Relaxed structures from a DFT study of In on Si's site at the C core of the basal 90° Shockley partial in SiC (P63mc)

They can include metastable forms and reference structures, such as a clean host or a free molecule. Learned potentials proposed many of the starting structures, and made any amorphous part.

The defect in the dipole's cell (C448InSi447, charge -1), relaxed in r2SCAN:
896
Lattice="19.5527 -20.1928 -1.5565 17.7566 20.1928 1.5522 0 0 12.3107" pbc="T T T"
Si 8.965 -2.381 -0.163
C 8.883 -5.515 -0.066
C 17.578 -17.966 -0.014
Si 19.369 -17.343 -0.01
C 19.454 -15.45 -0.011
Si 15.939 -14.796 -0.012
Si 21.243 -14.824 -0.011
C 15.971 -12.908 -0.012
C 21.284 -12.921 -0.013
Si 14.206 -12.277 -0.012
Si 19.513 -12.289 -0.012
Si 24.853 -12.308 -0.019
C 14.206 -10.406 -0.013
C 19.523 -10.397 -0.011
C 24.866 -10.396 -0.013
Si 12.43 -9.79 -0.017
Si 17.744 -9.767 -0.011
Si 23.085 -9.755 -0.012
Si 28.433 -9.759 -0.015
C 12.415 -7.92 -0.022
C 17.724 -7.876 -0.011
C 23.078 -7.845 -0.009
C 28.443 -7.829 -0.008
Si 8.882 -7.354 -0.038
Si 14.178 -7.294 -0.007
Si 19.491 -7.241 -0.009
Si 24.859 -7.198 -0.008
Si 30.235 -7.204 -0.016
C 14.148 -5.432 0.005
C 19.442 -5.352 -0.007
C 24.832 -5.286 -0.003
C 30.261 -5.287 -0.02
Si 10.639 -4.882 -0.002
Si 5.408 -4.812 -0.024
Si 15.884 -4.75 0
Si 21.205 -4.707 -0.008
Si 32.081 -4.689 -0.012
Si 26.62 -4.618 0.032
C 5.481 -2.925 -0.023
C 15.824 -2.858 0.028
C 21.094 -2.812 -0.01
C 32.162 -2.783 -0.017
Si 14.034 -2.27 0.012
Si 3.784 -2.238 0.007
Si 19.272 -2.199 -0.003
Si 24.643 -2.116 0.013
Si 30.375 -2.108 -0.029
C 13.772 -0.368 0.026
C 19.057 -0.314 -0.001
C 36.007 -0.304 -0.006
C 10.567 -3.098 0.15
C 26.566 -2.684 0.092
C 4.045 -0.345 0.071
Si 5.926 0.242 0.121
Si 11.974 0.278 0.083
Si 27.169 0.537 0.371
Si 9.387 0.22 1.211
C 8.032 -3.027 1.373
Si 25.078 0.534 1.404
C 8.966 2.115 1.424
C 20.229 -17.98 1.532
C 22.119 -15.465 1.529
C 16.806 -15.434 1.526
Si 23.92 -14.85 1.523
Si 18.585 -14.809 1.527
C 13.326 -12.886 1.527
C 18.624 -12.914 1.527
C 23.954 -12.937 1.522
Si 16.858 -12.284 1.526
Si 22.179 -12.295 1.526
C 11.55 -10.414 1.524
C 16.863 -10.403 1.527
C 22.192 -10.395 1.527
C 27.54 -10.404 1.524
Si 9.774 -9.808 1.522
Si 15.087 -9.782 1.528
Si 20.41 -9.763 1.528
Si 25.761 -9.753 1.526
C 9.767 -7.946 1.509
C 15.071 -7.905 1.53
C 20.395 -7.863 1.529
C 25.763 -7.83 1.53
Si 11.535 -7.329 1.526
Si 16.828 -7.26 1.53
Si 22.169 -7.226 1.53
Si 27.55 -7.187 1.535
C 6.251 -5.459 1.514
C 11.519 -5.48 1.534
C 16.784 -5.377 1.536
C 22.123 -5.331 1.532
C 27.558 -5.267 1.547
Si 8.026 -4.873 1.452
Si 13.245 -4.792 1.527
Si 18.534 -4.727 1.535
Si 23.894 -4.676 1.534
Si 29.385 -4.655 1.533
C 2.881 -2.871 1.539
C 13.175 -2.9 1.543
C 18.435 -2.834 1.544
C 23.78 -2.782 1.536
C 29.455 -2.759 1.533
Si 6.351 -2.357 1.532
Si 11.389 -2.311 1.544
Si 21.942 -2.175 1.534
Si 33.115 -2.173 1.526
C 21.694 -0.293 1.531
C 33.358 -0.281 1.5
Si 19.892 0.327 1.541
Si 35.159 0.336 1.523
Si 29.925 0.394 1.524
C 19.725 2.221 1.543
Si 5.182 2.797 1.545
Si 10.755 2.778 1.529
Si 16.154 2.821 1.548
Si 21.468 2.864 1.54
Si 31.857 2.893 1.543
C 5.248 4.7 1.536
C 10.685 4.679 1.539
C 16.069 4.715 1.544
C 21.396 4.749 1.545
C 31.921 4.777 1.542
Si 7.057 5.311 1.511
Si 12.47 5.323 1.542
Si 17.838 5.355 1.544
Si 28.426 5.457 1.547
C 7.077 7.235 1.529
C 12.445 7.234 1.543
C 17.799 7.252 1.544
C 23.119 7.281 1.547
C 28.426 7.319 1.541
Si 10.655 7.858 1.54
Si 16.014 7.872 1.544
Si 21.342 7.887 1.544
Si 26.651 7.916 1.547
C 10.658 9.777 1.543
C 16.008 9.767 1.545
C 21.329 9.764 1.542
C 26.644 9.774 1.536
Si 14.23 10.404 1.545
Si 19.559 10.396 1.543
Si 24.867 10.382 1.538
C 24.863 12.246 1.533
C 14.251 12.311 1.547
C 19.571 12.287 1.544
Si 16.04 12.93 1.546
Si 21.347 12.899 1.541
C 16.094 14.824 1.548
C 21.386 14.78 1.541
Si 17.89 15.45 1.548
Si 16.635 -2.216 1.555
Si 27.662 -2.093 1.608
C 11.144 -0.406 1.596
C 1.338 -0.317 1.55
C 16.394 -0.33 1.562
Si 3.147 0.303 1.567
Si 14.563 0.282 1.58
C 3.35 2.195 1.551
C 14.386 2.182 1.555
C 30.082 2.287 1.558
C 24.911 2.385 1.552
Si 26.662 2.99 1.602
C 26.665 4.845 1.573
Si 23.147 5.403 1.551
C 18 17.346 1.554
Si 16.253 17.994 1.551
C 28.156 -0.24 1.738
C 6.731 -0.52 1.759
C 8.263 -0.523 2.474
Si 8.802 -2.359 2.9
Si 8.886 -7.337 3.041
C 8.88 -5.478 3.015
Si 10.624 -4.825 3.045
Si 24.686 -2.12 3.045
C 24.412 -0.238 3.001
C 30.819 -0.25 3.014
Si 22.554 0.36 3.05
Si 7.942 2.726 2.976
C 7.952 4.65 3.031
C 17.573 -17.965 3.065
Si 19.365 -17.342 3.069
C 19.452 -15.449 3.067
Si 15.95 -14.784 3.066
Si 21.241 -14.823 3.066
C 15.978 -12.901 3.067
C 21.283 -12.921 3.065
Si 14.209 -12.281 3.068
Si 19.512 -12.289 3.066
Si 24.855 -12.31 3.059
C 14.209 -10.412 3.067
C 19.523 -10.398 3.067
C 24.868 -10.397 3.065
Si 12.434 -9.799 3.063
Si 17.744 -9.769 3.067
Si 23.085 -9.756 3.066
Si 28.433 -9.758 3.066
C 12.424 -7.936 3.059
C 17.726 -7.878 3.068
C 23.079 -7.845 3.068
C 28.443 -7.828 3.075
Si 14.177 -7.286 3.063
Si 19.492 -7.243 3.069
Si 24.86 -7.199 3.069
Si 30.235 -7.204 3.076
C 14.14 -5.411 3.065
C 19.443 -5.355 3.073
C 24.835 -5.289 3.07
C 30.263 -5.288 3.084
Si 5.405 -4.818 3.062
Si 15.879 -4.748 3.071
Si 21.204 -4.709 3.072
Si 32.087 -4.697 3.074
Si 26.623 -4.62 3.076
C 5.475 -2.94 3.075
C 10.574 -2.93 3.075
C 15.781 -2.854 3.081
C 21.091 -2.816 3.074
C 32.181 -2.802 3.078
C 26.575 -2.688 3.079
Si 13.983 -2.251 3.083
Si 3.772 -2.247 3.081
Si 19.275 -2.199 3.079
Si 30.412 -2.112 3.07
C 13.698 -0.364 3.141
C 3.963 -0.348 3.11
C 19.049 -0.315 3.075
C 35.996 -0.302 3.074
Si 5.76 0.243 3.147
Si 0.499 0.321 3.092
Si 17.245 0.312 3.088
Si 32.562 0.36 3.052
C 6.065 2.135 3.069
C 11.662 2.13 3.095
C 17.073 2.207 3.085
C 22.355 2.246 3.082
C 32.709 2.254 3.076
C 27.526 2.375 3.148
Si 2.486 2.831 3.092
Si 13.453 2.784 3.093
Si 18.825 2.844 3.08
Si 24.07 2.929 3.101
Si 34.484 2.87 3.076
Si 29.276 2.997 3.093
C 13.378 4.686 3.083
C 18.742 4.731 3.082
C 24.031 4.8 3.101
C 29.3 4.848 3.082
Si 9.757 5.288 3.07
Si 15.157 5.336 3.084
Si 20.501 5.374 3.083
Si 25.783 5.444 3.107
Si 31.07 5.434 3.081
C 9.757 7.217 3.079
C 15.123 7.242 3.083
C 20.464 7.262 3.083
C 25.77 7.309 3.09
Si 7.978 7.867 3.072
Si 13.334 7.863 3.083
Si 18.684 7.878 3.082
Si 23.994 7.903 3.085
Si 29.311 7.918 3.081
C 13.333 9.771 3.084
C 18.672 9.765 3.082
C 23.983 9.768 3.079
Si 11.554 10.422 3.082
Si 16.899 10.4 3.083
Si 22.212 10.39 3.08
C 11.569 12.346 3.086
C 16.918 12.298 3.084
C 22.215 12.269 3.079
Si 18.699 12.918 3.083
Si 23.99 12.869 3.071
Si 13.367 12.952 3.084
C 18.75 14.808 3.085
C 13.411 14.852 3.085
Si 20.537 15.428 3.083
Si 15.221 15.467 3.086
C 15.325 17.366 3.087
Si 18.906 17.979 3.093
Si 11.814 0.225 3.188
Si 27.875 0.563 3.444
Si 8.332 0.212 4.293
C 8.044 -3.006 4.488
Si 29.969 0.539 4.472
C 8.792 2.085 4.506
C 20.228 -17.978 4.607
Si 22.036 -17.359 4.61
C 22.118 -15.463 4.604
C 16.804 -15.437 4.606
Si 18.584 -14.811 4.607
Si 23.919 -14.848 4.598
C 13.323 -12.894 4.606
C 18.624 -12.915 4.606
C 23.953 -12.937 4.598
Si 16.857 -12.283 4.606
Si 22.179 -12.295 4.603
C 11.55 -10.416 4.601
C 16.862 -10.402 4.606
C 22.193 -10.395 4.605
C 27.539 -10.406 4.601
Si 9.774 -9.809 4.596
Si 15.086 -9.778 4.604
Si 20.411 -9.762 4.606
Si 25.761 -9.752 4.604
C 9.768 -7.947 4.581
C 15.068 -7.896 4.603
C 20.398 -7.862 4.607
C 25.762 -7.829 4.608
Si 11.533 -7.325 4.585
Si 16.828 -7.258 4.606
Si 22.173 -7.223 4.607
Si 27.545 -7.178 4.614
C 6.254 -5.463 4.594
C 11.512 -5.464 4.576
C 16.779 -5.374 4.609
C 22.132 -5.326 4.609
C 27.536 -5.243 4.626
Si 8.021 -4.866 4.55
Si 13.251 -4.799 4.601
Si 18.531 -4.727 4.61
Si 23.907 -4.669 4.607
Si 29.339 -4.604 4.61
C 2.874 -2.865 4.618
C 13.186 -2.918 4.613
C 18.42 -2.834 4.614
C 23.817 -2.766 4.599
C 29.337 -2.63 4.605
Si 11.415 -2.359 4.617
Si 6.366 -2.3 4.605
Si 16.615 -2.218 4.618
Si 21.958 -2.172 4.603
Si 33.126 -2.174 4.609
C 1.352 -0.317 4.64
C 16.407 -0.33 4.625
C 21.696 -0.293 4.58
C 33.358 -0.283 4.606
Si 14.592 0.285 4.643
Si 19.893 0.329 4.603
Si 35.156 0.337 4.616
Si 25.118 0.386 4.6
C 3.364 2.19 4.634
C 14.399 2.182 4.627
C 19.722 2.221 4.618
C 24.958 2.284 4.633
C 30.141 2.389 4.621
Si 10.683 2.687 4.604
Si 5.201 2.784 4.628
Si 16.161 2.825 4.623
Si 21.462 2.865 4.618
Si 31.891 2.935 4.617
C 10.653 4.626 4.614
C 5.254 4.69 4.617
C 16.072 4.716 4.621
C 21.394 4.751 4.621
C 26.663 4.831 4.649
C 31.941 4.806 4.618
Si 7.063 5.298 4.591
Si 12.451 5.298 4.619
Si 17.84 5.356 4.621
Si 23.141 5.416 4.627
Si 28.426 5.446 4.63
C 7.079 7.227 4.606
C 12.436 7.22 4.62
C 17.8 7.252 4.621
C 23.115 7.289 4.624
C 28.426 7.312 4.622
Si 10.652 7.859 4.617
Si 16.014 7.871 4.621
Si 21.34 7.89 4.622
Si 26.652 7.914 4.625
C 10.658 9.778 4.62
C 16.007 9.767 4.621
C 21.327 9.766 4.619
C 26.644 9.772 4.614
Si 14.23 10.406 4.622
Si 19.557 10.397 4.621
Si 24.87 10.386 4.616
C 14.251 12.313 4.623
C 19.57 12.286 4.622
C 24.868 12.255 4.61
Si 16.04 12.931 4.623
Si 21.346 12.898 4.619
C 16.093 14.825 4.625
C 21.383 14.778 4.62
Si 17.889 15.451 4.625
C 17.996 17.349 4.63
Si 16.249 17.995 4.628
Si 27.381 -2.064 4.674
C 6.583 -0.401 4.689
Si 3.173 0.299 4.666
Si 26.668 2.972 4.676
C 11.023 -0.526 4.838
C 26.894 -0.233 4.799
C 9.478 -0.554 5.509
Si 8.968 -2.392 5.959
C 17.578 -17.966 6.141
Si 19.369 -17.343 6.146
C 19.454 -15.45 6.145
Si 15.939 -14.797 6.144
Si 21.243 -14.824 6.144
C 15.971 -12.909 6.144
C 21.284 -12.921 6.143
Si 14.206 -12.279 6.142
Si 19.513 -12.289 6.144
Si 24.853 -12.309 6.137
C 14.207 -10.409 6.141
C 19.523 -10.398 6.144
C 24.866 -10.397 6.142
Si 12.431 -9.795 6.138
Si 17.745 -9.768 6.143
Si 23.085 -9.756 6.144
Si 28.434 -9.759 6.141
C 12.417 -7.927 6.13
C 17.727 -7.877 6.143
C 23.079 -7.845 6.147
C 28.443 -7.829 6.147
Si 8.886 -7.352 6.118
Si 14.175 -7.286 6.14
Si 19.493 -7.242 6.145
Si 24.859 -7.198 6.148
Si 30.235 -7.204 6.139
C 8.889 -5.505 6.087
C 14.136 -5.41 6.143
C 19.445 -5.353 6.146
C 30.261 -5.287 6.135
Si 10.649 -4.887 6.128
Si 5.403 -4.812 6.13
Si 15.879 -4.75 6.148
Si 21.207 -4.707 6.146
Si 32.081 -4.689 6.144
C 10.65 -3.058 6.106
C 5.465 -2.926 6.125
C 21.097 -2.811 6.142
C 32.162 -2.783 6.139
Si 19.278 -2.198 6.146
Si 30.375 -2.108 6.127
C 24.234 -0.262 6.105
C 36.006 -0.304 6.149
C 30.641 -0.217 6.079
Si 22.49 0.35 6.13
Si 32.495 0.37 6.124
C 11.688 2.128 6.145
Si 7.952 2.724 6.094
C 7.956 4.65 6.128
Si 9.758 5.288 6.147
Si 7.978 7.866 6.148
C 24.832 -5.286 6.153
Si 26.62 -4.618 6.187
C 15.782 -2.859 6.154
C 26.566 -2.684 6.248
Si 13.99 -2.258 6.162
Si 3.774 -2.237 6.16
Si 24.645 -2.116 6.168
C 13.783 -0.366 6.186
C 4.043 -0.344 6.224
C 19.059 -0.312 6.152
Si 11.986 0.231 6.233
Si 0.494 0.323 6.166
Si 17.24 0.312 6.167
C 6.094 2.143 6.184
C 17.07 2.206 6.164
C 22.346 2.246 6.153
C 32.697 2.255 6.155
C 27.514 2.352 6.227
Si 13.464 2.795 6.156
Si 18.825 2.841 6.16
Si 24.065 2.933 6.155
Si 29.268 2.945 6.175
Si 34.48 2.866 6.158
C 13.382 4.692 6.158
C 18.742 4.729 6.16
C 24.028 4.801 6.159
C 29.293 4.817 6.168
Si 15.16 5.339 6.159
Si 20.501 5.372 6.161
Si 25.782 5.442 6.18
Si 31.063 5.422 6.159
C 9.758 7.217 6.154
C 15.124 7.242 6.159
C 20.464 7.261 6.16
C 25.769 7.307 6.166
Si 13.334 7.861 6.157
Si 18.683 7.878 6.16
Si 23.994 7.903 6.162
Si 29.31 7.917 6.158
C 13.334 9.768 6.159
C 18.672 9.765 6.16
C 23.984 9.769 6.156
Si 11.556 10.417 6.16
Si 16.899 10.4 6.161
Si 22.212 10.39 6.158
C 11.575 12.334 6.164
C 16.917 12.298 6.162
C 22.216 12.269 6.156
Si 13.369 12.949 6.164
Si 18.699 12.918 6.161
Si 23.992 12.867 6.15
C 13.416 14.849 6.167
C 18.748 14.808 6.162
Si 20.534 15.43 6.161
Si 15.224 15.466 6.165
C 15.331 17.364 6.168
Si 18.903 17.98 6.173
Si 5.924 0.244 6.278
Si 27.169 0.536 6.527
Si 9.4 0.2 7.357
C 8.022 -3.031 7.483
Si 8.022 -4.877 7.605
Si 11.382 -2.323 7.639
Si 25.078 0.534 7.56
C 8.967 2.1 7.571
C 20.229 -17.98 7.688
C 22.119 -15.465 7.685
C 16.806 -15.434 7.682
Si 23.92 -14.851 7.678
Si 18.585 -14.809 7.682
C 13.326 -12.886 7.682
C 18.624 -12.915 7.682
C 23.954 -12.938 7.678
Si 16.858 -12.284 7.681
Si 22.179 -12.295 7.681
C 11.55 -10.415 7.68
C 16.863 -10.403 7.681
C 22.192 -10.395 7.683
C 27.54 -10.405 7.679
Si 9.773 -9.809 7.676
Si 15.087 -9.782 7.679
Si 20.41 -9.763 7.683
Si 25.761 -9.753 7.681
C 9.765 -7.948 7.663
C 15.07 -7.905 7.674
C 20.395 -7.863 7.685
C 25.763 -7.831 7.686
Si 11.535 -7.333 7.674
Si 16.828 -7.26 7.681
Si 22.169 -7.226 7.685
Si 27.55 -7.187 7.691
C 6.248 -5.46 7.666
C 11.516 -5.484 7.668
C 16.784 -5.377 7.682
C 22.123 -5.331 7.687
C 27.558 -5.267 7.703
Si 13.244 -4.795 7.685
Si 18.534 -4.727 7.684
Si 23.894 -4.676 7.689
Si 29.385 -4.655 7.688
C 2.88 -2.871 7.695
C 13.171 -2.902 7.698
C 18.435 -2.834 7.681
C 23.78 -2.782 7.692
C 29.455 -2.759 7.689
Si 6.346 -2.356 7.666
Si 16.635 -2.216 7.684
Si 21.943 -2.175 7.688
Si 33.115 -2.174 7.682
C 1.337 -0.317 7.705
C 16.394 -0.33 7.712
C 21.694 -0.293 7.686
C 33.358 -0.281 7.656
Si 3.145 0.303 7.721
Si 14.561 0.281 7.747
Si 19.892 0.327 7.697
Si 35.159 0.336 7.679
Si 29.925 0.394 7.679
C 3.349 2.195 7.706
C 14.383 2.18 7.707
C 19.725 2.22 7.698
C 30.082 2.287 7.713
C 24.911 2.385 7.707
Si 5.181 2.797 7.7
Si 10.753 2.767 7.672
Si 16.152 2.82 7.703
Si 21.468 2.864 7.696
Si 31.857 2.892 7.699
C 5.247 4.7 7.692
C 10.685 4.671 7.686
C 16.068 4.714 7.699
C 21.396 4.749 7.701
C 26.665 4.845 7.729
C 31.921 4.777 7.698
Si 7.056 5.311 7.666
Si 12.469 5.319 7.697
Si 17.838 5.355 7.699
Si 23.147 5.403 7.706
Si 28.426 5.456 7.703
C 7.077 7.234 7.683
C 12.444 7.232 7.697
C 17.799 7.251 7.699
C 23.119 7.281 7.701
C 28.426 7.319 7.697
Si 10.655 7.857 7.695
Si 16.014 7.871 7.699
Si 21.342 7.887 7.699
Si 26.651 7.915 7.702
C 10.659 9.776 7.698
C 16.007 9.766 7.699
C 21.329 9.764 7.697
C 26.644 9.773 7.691
Si 14.23 10.403 7.7
Si 19.558 10.396 7.698
Si 24.868 10.383 7.694
C 24.866 12.249 7.688
C 14.251 12.31 7.702
C 19.57 12.286 7.698
Si 16.04 12.93 7.702
Si 21.346 12.898 7.695
C 16.093 14.824 7.704
C 21.383 14.779 7.695
Si 17.889 15.45 7.704
C 17.998 17.346 7.71
Si 16.252 17.994 7.707
Si 27.662 -2.093 7.763
C 11.147 -0.417 7.75
Si 26.662 2.99 7.757
C 6.727 -0.521 7.907
C 28.155 -0.24 7.893
C 8.261 -0.531 8.619
C 10.471 -3.016 9.014
Si 8.779 -2.377 9.02
Si 7.943 2.723 9.129
C 17.573 -17.965 9.221
Si 19.366 -17.342 9.224
C 19.452 -15.449 9.222
Si 15.949 -14.783 9.222
Si 21.241 -14.823 9.222
C 15.978 -12.9 9.222
C 21.283 -12.921 9.22
Si 14.209 -12.279 9.222
Si 19.512 -12.289 9.221
Si 24.856 -12.311 9.214
C 14.208 -10.409 9.22
C 19.522 -10.397 9.222
C 24.868 -10.398 9.22
Si 12.432 -9.795 9.219
Si 17.743 -9.768 9.222
Si 23.085 -9.756 9.222
Si 28.433 -9.758 9.221
C 12.421 -7.93 9.213
C 17.723 -7.877 9.222
C 23.078 -7.845 9.224
C 28.443 -7.828 9.23
Si 8.879 -7.345 9.198
Si 14.18 -7.295 9.21
Si 19.49 -7.242 9.223
Si 24.86 -7.199 9.224
Si 30.235 -7.205 9.232
C 8.865 -5.497 9.169
C 14.151 -5.433 9.204
C 19.44 -5.354 9.226
C 24.834 -5.289 9.225
C 30.263 -5.288 9.24
Si 5.408 -4.819 9.217
Si 10.605 -4.841 9.173
Si 15.883 -4.748 9.219
Si 21.202 -4.709 9.226
Si 32.087 -4.697 9.23
Si 26.623 -4.62 9.232
C 5.487 -2.941 9.224
C 15.821 -2.855 9.206
C 21.087 -2.816 9.226
C 32.181 -2.802 9.234
C 26.574 -2.688 9.234
Si 14.027 -2.263 9.236
Si 3.779 -2.248 9.234
Si 19.269 -2.201 9.228
Si 24.684 -2.12 9.2
Si 30.412 -2.112 9.225
C 19.047 -0.316 9.229
C 35.997 -0.302 9.23
C 24.411 -0.238 9.157
C 30.819 -0.25 9.17
Si 0.5 0.321 9.248
Si 17.243 0.308 9.243
Si 22.553 0.359 9.205
Si 32.562 0.36 9.207
C 6.065 2.134 9.222
C 11.668 2.151 9.23
C 17.07 2.204 9.24
C 22.354 2.246 9.237
C 32.709 2.254 9.231
Si 2.487 2.83 9.248
Si 13.453 2.79 9.245
Si 18.823 2.842 9.236
Si 34.485 2.87 9.231
Si 29.276 2.997 9.248
C 7.953 4.649 9.183
C 13.38 4.691 9.238
C 18.741 4.73 9.237
C 29.3 4.848 9.237
Si 9.76 5.282 9.224
Si 15.158 5.338 9.24
Si 20.5 5.373 9.238
Si 31.07 5.434 9.237
C 9.758 7.214 9.232
C 15.124 7.243 9.238
C 20.464 7.262 9.238
C 25.77 7.309 9.245
Si 7.979 7.865 9.226
Si 13.334 7.863 9.238
Si 18.684 7.878 9.237
Si 23.994 7.903 9.24
Si 29.311 7.917 9.237
C 13.333 9.771 9.239
C 18.672 9.765 9.237
C 23.983 9.767 9.233
Si 11.554 10.421 9.238
Si 16.899 10.4 9.238
Si 22.211 10.39 9.235
C 11.569 12.346 9.241
C 16.918 12.298 9.239
C 22.214 12.268 9.233
Si 18.699 12.918 9.238
Si 23.989 12.867 9.227
Si 13.367 12.952 9.24
C 18.75 14.807 9.241
C 13.411 14.852 9.241
Si 20.537 15.427 9.238
Si 15.221 15.467 9.242
C 15.325 17.366 9.244
Si 18.906 17.979 9.249
C 13.689 -0.368 9.302
C 3.96 -0.349 9.262
Si 5.755 0.24 9.297
C 27.526 2.375 9.304
Si 24.07 2.929 9.257
C 24.031 4.8 9.256
Si 25.782 5.444 9.262
Si 11.776 0.25 9.358
Si 27.875 0.563 9.599
Si 8.317 0.22 10.452
C 8.061 -3.002 10.648
Si 29.969 0.539 10.628
C 9.768 -7.946 10.736
Si 11.532 -7.306 10.742
C 6.255 -5.462 10.75
C 11.515 -5.439 10.733
Si 8.026 -4.867 10.708
In 11.472 -2.313 10.729
C 21.694 -0.294 10.736
C 8.789 2.095 10.66
Si 7.064 5.297 10.745
C 20.228 -17.979 10.762
Si 22.037 -17.359 10.766
C 22.118 -15.464 10.759
C 16.804 -15.436 10.761
Si 18.584 -14.811 10.762
Si 23.92 -14.849 10.753
C 13.323 -12.893 10.761
C 18.624 -12.915 10.761
C 23.954 -12.937 10.753
Si 16.857 -12.283 10.761
Si 22.179 -12.295 10.758
C 11.551 -10.415 10.757
C 16.862 -10.402 10.761
C 22.192 -10.394 10.76
C 27.539 -10.406 10.756
Si 9.776 -9.807 10.752
Si 15.086 -9.778 10.759
Si 20.41 -9.761 10.761
Si 25.761 -9.752 10.759
C 15.067 -7.899 10.758
C 20.396 -7.861 10.762
C 25.762 -7.829 10.764
Si 16.825 -7.257 10.761
Si 22.171 -7.223 10.763
Si 27.545 -7.177 10.769
C 16.778 -5.373 10.764
C 22.129 -5.326 10.764
C 27.536 -5.243 10.781
Si 13.295 -4.823 10.758
Si 18.53 -4.727 10.765
Si 23.905 -4.669 10.763
Si 29.339 -4.604 10.765
C 13.44 -3.008 10.774
C 2.883 -2.866 10.774
C 18.425 -2.835 10.769
C 23.813 -2.766 10.755
C 29.337 -2.63 10.761
Si 6.377 -2.3 10.76
Si 16.62 -2.224 10.773
Si 21.953 -2.173 10.759
Si 33.126 -2.174 10.764
Si 27.38 -2.064 10.829
C 6.571 -0.402 10.836
C 1.353 -0.317 10.795
C 16.403 -0.334 10.781
C 33.358 -0.283 10.762
Si 3.175 0.297 10.821
Si 14.584 0.284 10.798
Si 19.89 0.326 10.758
Si 35.157 0.337 10.772
Si 25.118 0.386 10.756
C 3.365 2.189 10.79
C 14.394 2.186 10.783
C 19.72 2.219 10.773
C 24.958 2.284 10.788
C 30.141 2.389 10.777
Si 10.688 2.679 10.762
Si 5.203 2.782 10.784
Si 16.157 2.824 10.778
Si 21.461 2.864 10.773
Si 31.891 2.935 10.773
Si 26.668 2.972 10.831
C 10.655 4.627 10.769
C 5.255 4.689 10.772
C 16.074 4.717 10.777
C 21.393 4.75 10.777
C 26.663 4.832 10.804
C 31.941 4.806 10.774
Si 12.453 5.3 10.774
Si 17.84 5.356 10.776
Si 23.14 5.415 10.782
Si 28.426 5.446 10.786
C 7.08 7.226 10.761
C 12.436 7.222 10.775
C 17.801 7.253 10.776
C 23.115 7.289 10.779
C 28.426 7.313 10.778
Si 10.653 7.858 10.772
Si 16.016 7.873 10.776
Si 21.34 7.89 10.777
Si 26.652 7.914 10.781
C 10.658 9.777 10.775
C 16.008 9.768 10.776
C 21.327 9.766 10.775
C 26.644 9.772 10.77
Si 14.231 10.406 10.777
Si 19.557 10.397 10.776
Si 24.868 10.382 10.771
C 24.862 12.248 10.765
C 14.251 12.314 10.778
C 19.57 12.286 10.777
Si 16.04 12.931 10.778
Si 21.346 12.898 10.774
C 16.093 14.825 10.78
C 21.385 14.778 10.775
Si 17.89 15.451 10.781
C 17.998 17.349 10.787
Si 16.25 17.995 10.784
C 10.919 -0.276 11.006
C 26.893 -0.233 10.955
C 9.437 -0.503 11.7
C 30.641 -0.217 12.234
Si 7.954 2.728 12.249
C 24.234 -0.262 12.26
Si 0.496 0.322 12.322
Si 17.238 0.308 12.322
Si 22.489 0.35 12.285
Si 32.495 0.371 12.28
C 6.096 2.142 12.34
C 11.703 2.175 12.329
C 17.068 2.203 12.319
C 22.346 2.245 12.308
C 32.697 2.255 12.31
Si 13.47 2.812 12.318
Si 18.823 2.839 12.315
Si 24.064 2.933 12.31
Si 29.268 2.946 12.331
Si 34.48 2.867 12.313
C 7.957 4.653 12.284
C 13.389 4.706 12.314
C 18.741 4.729 12.316
C 24.028 4.801 12.314
C 29.293 4.817 12.323
Si 9.76 5.288 12.302
Si 15.163 5.345 12.313
Si 20.5 5.372 12.316
Si 25.782 5.442 12.336
Si 31.063 5.423 12.314
C 9.759 7.218 12.309
C 15.127 7.247 12.314
C 20.464 7.261 12.316
C 25.769 7.307 12.322
Si 7.978 7.866 12.304
Si 13.336 7.863 12.313
Si 18.684 7.878 12.316
Si 23.994 7.902 12.318
Si 29.311 7.919 12.314
C 13.335 9.769 12.314
C 18.672 9.765 12.315
C 23.983 9.766 12.311
Si 11.556 10.417 12.315
Si 16.899 10.4 12.316
Si 22.212 10.39 12.313
C 11.575 12.334 12.319
C 16.918 12.299 12.317
C 22.216 12.269 12.312
Si 13.369 12.949 12.32
Si 18.7 12.919 12.316
Si 23.992 12.867 12.306
C 13.417 14.849 12.323
C 18.751 14.809 12.318
Si 20.538 15.43 12.317
Si 15.224 15.466 12.321
C 15.332 17.364 12.324
Si 18.909 17.98 12.328
C 27.514 2.352 12.382
